Relaxed structures: P-4m2 InGaP2(100) [zincblende (110)] on P-3m1 Mg3Sb2(0001)

4 cells of InGaP2(100) on 5 of Mg3Sb2(0001), with [010] along [1-100]; the film is strained by −0.2% and −0.9% in the plane and +0.4% along its normal. The learned potential PET-MAD placed the film on the substrate, for up to three pairs of terminations. DFT then relaxed up to 6 Å on each side of the interface, with the rest of the substrate held and the rest of the film rigid, and the same atoms of each slab alone.

The interface (24 Ga, 24 In, 60 Mg, 48 P and 40 Sb atoms), relaxed in r2SCAN+rVV10:
196
Lattice="0 7.8965 0 -11.3976 -3.9483 0 0 0 64.8" pbc="T T F"
Mg -9.12 -2.626 6.893
Mg -6.841 1.322 6.893
Mg -2.282 1.322 6.893
Mg -4.561 5.27 6.893
Mg -0.002 5.27 6.893
Sb -6.84 -1.31 7.605
Sb -9.12 2.638 7.605
Sb -4.561 2.638 7.605
Sb -0.002 2.638 7.605
Sb -2.281 6.586 7.605
Mg -11.39 -3.945 9.341
Mg -9.11 0.003 9.341
Mg -4.551 0.003 9.341
Mg -6.831 3.952 9.341
Mg -2.272 3.952 9.341
Sb -9.117 -2.633 10.93
Sb -6.838 1.315 10.93
Sb -2.279 1.315 10.93
Sb -4.558 5.263 10.93
Sb 0.001 5.263 10.93
Mg -6.839 -1.316 11.936
Mg -9.118 2.632 11.936
Mg -4.559 2.632 11.936
Mg 0 2.632 11.936
Mg -2.28 6.58 11.936
Mg -9.118 -2.632 13.853
Mg -6.839 1.316 13.853
Mg -2.28 1.316 13.853
Mg -4.559 5.264 13.853
Mg 0 5.264 13.853
Sb -6.839 -1.316 14.859
Sb -9.118 2.632 14.859
Sb -4.559 2.632 14.859
Sb 0 2.632 14.859
Sb -2.28 6.58 14.859
Mg -9.118 0 16.496
Mg -4.559 0 16.496
Mg 0 0 16.496
Mg -6.839 3.948 16.496
Mg -2.28 3.948 16.496
Sb -9.118 -2.632 18.134
Sb -6.839 1.316 18.134
Sb -2.28 1.316 18.134
Sb -4.559 5.264 18.134
Sb 0 5.264 18.134
Mg -6.839 -1.316 19.139
Mg -9.118 2.632 19.139
Mg -4.559 2.632 19.139
Mg 0 2.632 19.139
Mg -2.28 6.58 19.139
Mg -9.118 -2.632 21.056
Mg -6.839 1.316 21.056
Mg -2.28 1.316 21.056
Mg -4.559 5.264 21.056
Mg 0 5.264 21.056
Sb -6.839 -1.316 22.062
Sb -9.118 2.632 22.062
Sb -4.559 2.632 22.062
Sb 0 2.632 22.062
Sb -2.28 6.58 22.062
Mg -9.118 0 23.699
Mg -4.559 0 23.699
Mg 0 0 23.699
Mg -6.839 3.948 23.699
Mg -2.28 3.948 23.699
Sb -9.118 -2.632 25.337
Sb -6.839 1.316 25.337
Sb -2.28 1.316 25.337
Sb -4.559 5.264 25.337
Sb 0 5.264 25.337
Mg -6.839 -1.316 26.342
Mg -9.118 2.632 26.342
Mg -4.559 2.632 26.342
Mg 0 2.632 26.342
Mg -2.28 6.58 26.342
Mg -9.118 -2.632 28.26
Mg -6.839 1.316 28.26
Mg -2.28 1.316 28.26
Mg -4.559 5.264 28.26
Mg 0 5.264 28.26
Sb -6.863 -1.313 29.147
Sb -2.271 6.597 29.183
Sb -11.368 -1.312 29.304
Sb -4.571 2.574 29.265
Sb -9.147 2.626 29.413
Mg -4.715 -0.06 30.669
Mg -0.175 -0.038 30.835
Mg -6.723 3.952 30.884
Mg -1.977 4.088 31.049
Mg -8.639 0.038 31.061
Sb -4.42 5.277 32.009
Sb -8.311 -2.398 32.682
Sb -1.764 1.568 32.71
Sb -6.705 1.386 32.875
Sb -0.188 5.359 32.919
Mg -2.547 6.877 33.2
Mg -9.307 2.96 33.338
Mg -4.361 2.886 33.432
Mg -10.708 -1.206 33.671
Mg -5.683 -1.109 33.952
P -3.622 -0.784 35.63
In -2.108 1.263 35.645
In -1.871 5.163 35.576
In -7.928 -2.661 35.675
In -7.764 1.219 35.65
P -3.56 3.288 35.747
P -9.43 -0.677 35.792
P -9.309 3.19 35.813
P -6.131 1.233 37.585
P -0.492 1.24 37.614
P -6.197 5.221 37.569
Ga -4.826 -0.752 37.694
Ga -4.864 3.257 37.68
P -0.513 5.218 37.691
Ga -10.602 -0.7 37.775
Ga -10.578 3.212 37.756
In -7.698 1.251 39.61
In -2.031 1.26 39.63
In -7.718 5.209 39.621
P -9.279 -0.715 39.715
P -3.593 -0.713 39.698
P -9.267 3.226 39.71
P -3.614 3.224 39.688
In -2.067 5.2 39.67
Ga -10.602 -0.719 41.666
Ga -4.903 -0.719 41.666
P -6.214 1.253 41.667
P -0.515 1.253 41.667
Ga -10.602 3.229 41.666
Ga -4.903 3.229 41.666
P -6.214 5.202 41.667
P -0.515 5.202 41.667
In -7.75 -2.684 43.668
P -9.309 -0.708 43.666
P -3.61 -0.708 43.666
In -7.75 1.264 43.668
In -2.051 1.264 43.668
P -9.309 3.24 43.666
P -3.61 3.24 43.666
In -2.051 5.212 43.668
Ga -10.602 -0.719 45.666
Ga -4.903 -0.719 45.666
P -6.214 1.253 45.667
P -0.515 1.253 45.667
Ga -10.602 3.229 45.666
Ga -4.903 3.229 45.666
P -6.214 5.202 45.667
P -0.515 5.202 45.667
In -7.75 -2.684 47.668
P -9.309 -0.708 47.666
P -3.61 -0.708 47.666
In -7.75 1.264 47.668
In -2.051 1.264 47.668
P -9.309 3.24 47.666
P -3.61 3.24 47.666
In -2.051 5.212 47.668
Ga -10.602 -0.719 49.666
Ga -4.903 -0.719 49.666
P -6.214 1.253 49.667
P -0.515 1.253 49.667
Ga -10.602 3.229 49.666
Ga -4.903 3.229 49.666
P -6.214 5.202 49.667
P -0.515 5.202 49.667
In -7.75 -2.684 51.668
P -9.309 -0.708 51.666
P -3.61 -0.708 51.666
In -7.75 1.264 51.668
In -2.051 1.264 51.668
P -9.309 3.24 51.666
P -3.61 3.24 51.666
In -2.051 5.212 51.668
Ga -10.621 -0.709 53.628
Ga -4.922 -0.709 53.628
Ga -10.621 3.239 53.628
Ga -4.922 3.239 53.628
P -6.242 1.265 53.697
P -0.543 1.265 53.697
P -6.242 5.213 53.697
P -0.543 5.213 53.697
P -9.293 -0.709 55.607
P -3.594 -0.709 55.607
P -9.293 3.239 55.607
P -3.594 3.239 55.607
In -7.736 1.265 55.789
In -2.037 1.265 55.789
In -7.736 5.213 55.789
In -2.037 5.213 55.789
Ga -10.963 -0.71 57.232
Ga -5.264 -0.71 57.232
Ga -10.963 3.238 57.232
Ga -5.264 3.238 57.232
P -6.317 1.263 57.933
P -0.618 1.263 57.933
P -6.317 5.211 57.933
P -0.618 5.211 57.933

The strained slab of P-4m2 InGaP2(100) [zincblende (110)] alone (24 Ga, 24 In and 48 P atoms), relaxed in r2SCAN+rVV10:
96
Lattice="0 7.8965 0 -11.3976 -3.9483 0 0 0 35.84" pbc="T T F"
P -9.516 -0.723 6.703
P -3.817 -0.723 6.704
P -9.516 3.225 6.704
P -3.816 3.225 6.704
In -8.14 -2.697 7.264
In -8.14 1.251 7.264
In -2.44 1.251 7.264
In -2.441 5.2 7.264
Ga -10.59 -0.723 8.816
Ga -4.892 -0.723 8.816
Ga -10.59 3.225 8.816
Ga -4.891 3.225 8.816
P -6.218 1.251 8.852
P -0.519 1.251 8.852
P -6.218 5.199 8.852
P -0.519 5.199 8.852
P -9.327 -0.723 10.863
P -3.628 -0.723 10.863
In -7.757 1.252 10.884
In -2.058 1.252 10.884
P -9.327 3.226 10.863
P -3.629 3.226 10.863
In -7.757 5.2 10.884
In -2.058 5.2 10.884
Ga -10.6 -0.724 12.869
Ga -4.901 -0.724 12.869
P -6.212 1.249 12.87
P -0.513 1.249 12.87
Ga -10.6 3.224 12.869
Ga -4.901 3.224 12.869
P -6.212 5.197 12.87
P -0.513 5.197 12.87
P -9.307 -0.712 14.869
P -3.608 -0.712 14.869
In -7.748 1.259 14.871
In -2.049 1.26 14.871
P -9.307 3.236 14.869
P -3.608 3.236 14.869
In -7.748 5.208 14.871
In -2.049 5.208 14.871
Ga -10.6 -0.724 16.869
Ga -4.901 -0.724 16.869
P -6.212 1.249 16.871
P -0.513 1.249 16.871
Ga -10.6 3.224 16.869
Ga -4.901 3.224 16.869
P -6.212 5.197 16.871
P -0.513 5.197 16.871
P -9.307 -0.712 18.869
P -3.608 -0.712 18.869
In -7.748 1.259 18.871
In -2.049 1.26 18.871
P -9.307 3.236 18.869
P -3.608 3.236 18.869
In -7.748 5.208 18.871
In -2.049 5.208 18.871
Ga -10.6 -0.724 20.869
Ga -4.901 -0.724 20.869
P -6.212 1.249 20.871
P -0.513 1.249 20.871
Ga -10.6 3.224 20.869
Ga -4.901 3.224 20.869
P -6.212 5.197 20.871
P -0.513 5.197 20.871
P -9.307 -0.712 22.869
P -3.608 -0.712 22.869
In -7.748 1.259 22.871
In -2.049 1.26 22.871
P -9.307 3.236 22.869
P -3.608 3.236 22.869
In -7.748 5.208 22.871
In -2.049 5.208 22.871
Ga -10.618 -0.713 24.831
Ga -4.92 -0.713 24.831
Ga -10.618 3.235 24.831
Ga -4.92 3.235 24.831
P -6.239 1.261 24.9
P -0.541 1.26 24.9
P -6.239 5.209 24.9
P -0.541 5.209 24.9
P -9.291 -0.714 26.81
P -3.592 -0.714 26.81
P -9.291 3.234 26.81
P -3.592 3.234 26.81
In -7.733 1.26 26.992
In -2.035 1.26 26.992
In -7.733 5.209 26.992
In -2.035 5.209 26.992
Ga -10.961 -0.715 28.435
Ga -5.262 -0.715 28.435
Ga -10.961 3.233 28.435
Ga -5.262 3.233 28.435
P -6.314 1.258 29.136
P -0.616 1.258 29.136
P -6.314 5.206 29.136
P -0.616 5.206 29.136

The interface (24 Ga, 24 In, 60 Mg, 48 P and 40 Sb atoms), relaxed in r2SCAN+rVV10:
196
Lattice="0 7.8965 0 -11.3976 -3.9483 0 0 0 64" pbc="T T F"
Mg -9.12 -2.626 6.522
Mg -6.841 1.322 6.522
Mg -2.282 1.322 6.522
Mg -4.561 5.27 6.522
Mg -0.002 5.27 6.522
Sb -6.84 -1.31 7.233
Sb -9.12 2.638 7.233
Sb -4.561 2.638 7.233
Sb -0.002 2.638 7.233
Sb -2.281 6.586 7.233
Mg -11.39 -3.945 8.97
Mg -9.11 0.003 8.97
Mg -4.551 0.003 8.97
Mg -6.831 3.952 8.97
Mg -2.272 3.952 8.97
Sb -9.117 -2.633 10.558
Sb -6.838 1.315 10.558
Sb -2.279 1.315 10.558
Sb -4.558 5.263 10.558
Sb 0.001 5.263 10.558
Mg -6.839 -1.316 11.564
Mg -9.118 2.632 11.564
Mg -4.559 2.632 11.564
Mg 0 2.632 11.564
Mg -2.28 6.58 11.564
Mg -9.118 -2.632 13.482
Mg -6.839 1.316 13.482
Mg -2.28 1.316 13.482
Mg -4.559 5.264 13.482
Mg 0 5.264 13.482
Sb -6.839 -1.316 14.487
Sb -9.118 2.632 14.487
Sb -4.559 2.632 14.487
Sb 0 2.632 14.487
Sb -2.28 6.58 14.487
Mg -9.118 0 16.124
Mg -4.559 0 16.124
Mg 0 0 16.124
Mg -6.839 3.948 16.124
Mg -2.28 3.948 16.124
Sb -9.118 -2.632 17.762
Sb -6.839 1.316 17.762
Sb -2.28 1.316 17.762
Sb -4.559 5.264 17.762
Sb 0 5.264 17.762
Mg -6.839 -1.316 18.767
Mg -9.118 2.632 18.767
Mg -4.559 2.632 18.767
Mg 0 2.632 18.767
Mg -2.28 6.58 18.767
Mg -9.118 -2.632 20.685
Mg -6.839 1.316 20.685
Mg -2.28 1.316 20.685
Mg -4.559 5.264 20.685
Mg 0 5.264 20.685
Sb -6.839 -1.316 21.69
Sb -9.118 2.632 21.69
Sb -4.559 2.632 21.69
Sb 0 2.632 21.69
Sb -2.28 6.58 21.69
Mg -9.118 0 23.328
Mg -4.559 0 23.328
Mg 0 0 23.328
Mg -6.839 3.948 23.328
Mg -2.28 3.948 23.328
Sb -9.118 -2.632 24.965
Sb -6.839 1.316 24.965
Sb -2.28 1.316 24.965
Sb -4.559 5.264 24.965
Sb 0 5.264 24.965
Mg -6.839 -1.316 25.97
Mg -9.118 2.632 25.97
Mg -4.559 2.632 25.97
Mg 0 2.632 25.97
Mg -2.28 6.58 25.97
Mg -9.118 -2.632 27.888
Mg -6.839 1.316 27.888
Mg -2.28 1.316 27.888
Mg -4.559 5.264 27.888
Mg 0 5.264 27.888
Sb -9.108 2.647 28.765
Sb -2.328 6.603 28.834
Sb -6.84 -1.352 28.933
Sb -4.546 2.643 28.968
Sb -0.014 2.583 28.96
Mg -0.027 7.781 30.147
Mg -7.017 3.903 30.406
Mg -8.805 0.134 30.612
Mg -2.126 4.097 30.562
Mg -4.099 0.296 30.914
Sb -11.144 1.459 31.684
Sb -6.812 1.521 32.135
Sb -3.697 5.65 32.415
Sb -8.635 -2.373 32.617
Sb -2.228 1.529 32.843
Mg -4.696 3.102 32.843
Mg -11.219 -0.993 32.932
Mg -9.128 2.793 33.036
Mg -6.208 -1.037 33.164
Mg -1.224 6.856 33.506
P -10.639 3.347 35.233
Ga -9.284 -2.519 35.336
P -10.629 -0.571 35.317
P -4.986 -0.473 35.29
Ga -3.573 1.455 35.334
P -4.937 3.395 35.299
Ga -3.756 5.422 35.325
Ga -9.526 1.37 35.832
P -7.963 -2.542 37.32
In -6.399 -0.566 37.329
P -2.262 1.394 37.327
In -6.393 3.398 37.314
In -0.766 3.398 37.322
P -2.295 5.387 37.276
In -0.708 7.323 37.366
P -7.941 1.421 37.485
Ga -9.252 -2.518 39.327
P -10.601 -0.561 39.325
P -4.876 -0.564 39.345
Ga -3.56 1.409 39.336
P -4.869 3.39 39.333
Ga -3.553 5.366 39.32
Ga -9.3 1.41 39.412
P -10.567 3.401 39.35
P -7.967 -2.531 41.345
In -6.408 -0.559 41.346
P -7.967 1.418 41.345
P -2.268 1.418 41.345
In -6.408 3.39 41.346
In -0.709 3.39 41.346
P -2.268 5.366 41.345
In -0.709 7.338 41.346
Ga -9.26 -2.542 43.345
P -10.57 -0.569 43.346
P -4.872 -0.57 43.346
Ga -9.26 1.406 43.345
Ga -3.561 1.406 43.345
P -10.57 3.379 43.346
P -4.872 3.379 43.346
Ga -3.561 5.354 43.345
P -7.967 -2.531 45.345
In -6.408 -0.559 45.346
P -7.967 1.418 45.345
P -2.268 1.418 45.345
In -6.408 3.39 45.346
In -0.709 3.39 45.346
P -2.268 5.366 45.345
In -0.709 7.338 45.346
Ga -9.26 -2.542 47.345
P -10.57 -0.569 47.346
P -4.872 -0.57 47.346
Ga -9.26 1.406 47.345
Ga -3.561 1.406 47.345
P -10.57 3.379 47.346
P -4.872 3.379 47.346
Ga -3.561 5.354 47.345
P -7.967 -2.531 49.345
In -6.408 -0.559 49.346
P -7.967 1.418 49.345
P -2.268 1.418 49.345
In -6.408 3.39 49.346
In -0.709 3.39 49.346
P -2.268 5.366 49.345
In -0.709 7.338 49.346
Ga -9.26 -2.542 51.345
P -10.57 -0.569 51.346
P -4.872 -0.57 51.346
Ga -9.26 1.406 51.345
Ga -3.561 1.406 51.345
P -10.57 3.379 51.346
P -4.872 3.379 51.346
Ga -3.561 5.354 51.345
In -6.42 -0.565 53.32
In -6.42 3.383 53.32
In -0.721 3.383 53.32
In -0.721 7.331 53.32
P -7.992 -2.539 53.352
P -7.992 1.409 53.352
P -2.293 1.409 53.352
P -2.293 5.357 53.352
Ga -9.266 -2.541 55.391
P -10.587 -0.567 55.358
P -4.888 -0.567 55.358
Ga -9.266 1.407 55.391
Ga -3.567 1.407 55.391
P -10.587 3.381 55.358
P -4.888 3.381 55.358
Ga -3.567 5.356 55.391
In -6.808 -0.567 56.944
In -6.808 3.382 56.944
In -1.11 3.382 56.944
In -1.11 7.33 56.944
P -8.177 -2.541 57.511
P -8.177 1.407 57.511
P -2.478 1.407 57.511
P -2.478 5.355 57.511

The strained slab of P-4m2 InGaP2(100) [zincblende (110)] alone (24 Ga, 24 In and 48 P atoms), relaxed in r2SCAN+rVV10:
96
Lattice="0 7.8965 0 -11.3976 -3.9483 0 0 0 35.84" pbc="T T F"
P -10.685 -0.564 6.689
P -4.985 -0.563 6.69
P -10.683 3.385 6.691
P -4.986 3.385 6.69
Ga -9.644 -2.537 7.412
Ga -9.645 1.409 7.412
Ga -3.946 1.411 7.412
Ga -3.946 5.359 7.413
In -6.396 -0.563 8.834
In -6.395 3.385 8.834
In -0.697 3.385 8.834
In -0.697 7.334 8.834
P -7.955 -2.538 9.023
P -7.955 1.411 9.023
P -2.256 1.411 9.023
P -2.256 5.359 9.023
P -10.611 -0.563 10.929
P -4.912 -0.563 10.929
P -10.611 3.385 10.929
P -4.912 3.385 10.929
Ga -9.286 -2.537 11.003
Ga -9.287 1.411 11.003
Ga -3.588 1.411 11.003
Ga -3.588 5.359 11.003
P -7.974 -2.535 12.968
In -6.415 -0.563 12.969
P -7.974 1.413 12.968
P -2.275 1.413 12.968
In -6.415 3.385 12.969
In -0.716 3.385 12.969
P -2.275 5.362 12.968
In -0.716 7.333 12.969
Ga -9.267 -2.547 14.968
P -10.578 -0.574 14.969
P -4.879 -0.574 14.969
Ga -9.267 1.402 14.968
Ga -3.568 1.402 14.968
P -10.578 3.374 14.969
P -4.879 3.374 14.969
Ga -3.568 5.35 14.968
P -7.974 -2.535 16.968
In -6.415 -0.563 16.969
P -7.974 1.413 16.968
P -2.275 1.413 16.968
In -6.415 3.385 16.969
In -0.716 3.385 16.969
P -2.275 5.362 16.968
In -0.716 7.333 16.969
Ga -9.267 -2.547 18.968
P -10.578 -0.574 18.969
P -4.879 -0.574 18.969
Ga -9.267 1.402 18.968
Ga -3.568 1.402 18.968
P -10.578 3.374 18.969
P -4.879 3.374 18.969
Ga -3.568 5.35 18.968
P -7.974 -2.535 20.968
In -6.415 -0.563 20.97
P -7.974 1.413 20.968
P -2.275 1.413 20.968
In -6.415 3.385 20.97
In -0.716 3.385 20.97
P -2.275 5.362 20.968
In -0.716 7.333 20.97
Ga -9.267 -2.547 22.968
P -10.578 -0.574 22.969
P -4.879 -0.574 22.969
Ga -9.267 1.402 22.968
Ga -3.568 1.402 22.968
P -10.578 3.374 22.969
P -4.879 3.374 22.969
Ga -3.568 5.35 22.968
In -6.427 -0.57 24.943
In -6.427 3.379 24.943
In -0.728 3.379 24.943
In -0.728 7.327 24.943
P -7.999 -2.544 24.975
P -7.999 1.404 24.975
P -2.3 1.404 24.975
P -2.3 5.353 24.975
Ga -9.273 -2.545 27.014
P -10.594 -0.572 26.981
P -4.895 -0.572 26.981
Ga -9.273 1.403 27.014
Ga -3.574 1.403 27.014
P -10.594 3.377 26.981
P -4.895 3.377 26.981
Ga -3.574 5.351 27.014
In -6.816 -0.571 28.567
In -6.816 3.377 28.567
In -1.117 3.377 28.567
In -1.117 7.325 28.567
P -8.185 -2.546 29.135
P -8.185 1.403 29.135
P -2.486 1.403 29.135
P -2.486 5.351 29.135
